Relaxed point defects in HgGaSbTe (R3m)

Each is one defect in a periodic cell, named by the atoms that it adds and removes. Nearby atoms may have rearranged, and its site needn't be the most stable one. Unless it was free, the lattice is the bulk crystal's, which may come from another functional.

One interstitial K atom (Ga12Hg12KSb12Te12, charge +1), relaxed in r2SCAN+rVV10:
49
Lattice="-8.8442 2.5531 -7.4033 -2.211 -8.9358 -7.4033 -11.0552 1.2765 7.4033" pbc="T T T"
Sb -11.065 -6.377 -12.071
Ga -11.061 -3.836 -11.248
Te -4.429 -7.892 -8.709
Te -9.064 0.107 -8.706
Te -15.485 -3.857 -8.614
Te -11.005 -3.827 -8.626
Te -6.63 -3.83 -8.63
Hg -4.369 -5.542 -7.384
Hg -17.66 -5.129 -7.374
Hg -8.774 -5.082 -7.357
Hg -21.958 -5.029 -7.366
Hg -13.219 -4.996 -7.367
Hg -6.98 -1.018 -7.411
Hg -15.556 -1.338 -7.33
Hg -11.081 -1.341 -7.321
Sb -17.725 -5.106 -4.666
Sb -13.27 -5.091 -4.663
Sb -19.921 -1.294 -4.664
Sb -4.45 -5.156 -4.616
Sb -8.863 -5.109 -4.649
Sb -15.514 -1.287 -4.622
Sb -11.08 -1.288 -4.622
Sb -6.7 -1.257 -4.633
Sb -13.297 2.545 -4.632
Ga -11.069 -6.377 -3.876
Ga -15.489 -6.34 -3.921
Ga -11.066 1.281 -3.925
Ga -6.67 -6.397 -3.832
Ga -17.72 -2.565 -3.838
Ga -13.291 -2.553 -3.842
Ga -8.874 -2.565 -3.832
Ga -15.5 1.272 -3.844
Ga -6.653 1.287 -3.845
Ga -4.422 -2.538 -3.7
Te -10.997 -6.356 -1.251
Te -10.818 1.4 -1.312
Te -13.27 -2.587 -1.223
Te -8.864 -2.566 -1.21
Te -15.497 1.28 -1.227
Te -6.597 1.306 -1.224
Te -4.493 -2.602 -1.13
Hg -11.053 -3.816 0.031
Hg -8.704 -0.045 0.038
Hg -12.874 0.196 -0.045
Hg -4.467 -0.011 0.068
K -15.483 -1.278 0.701
Sb -13.224 0.032 2.724
Sb -8.843 0.007 2.741
Ga -11.03 -1.291 3.483
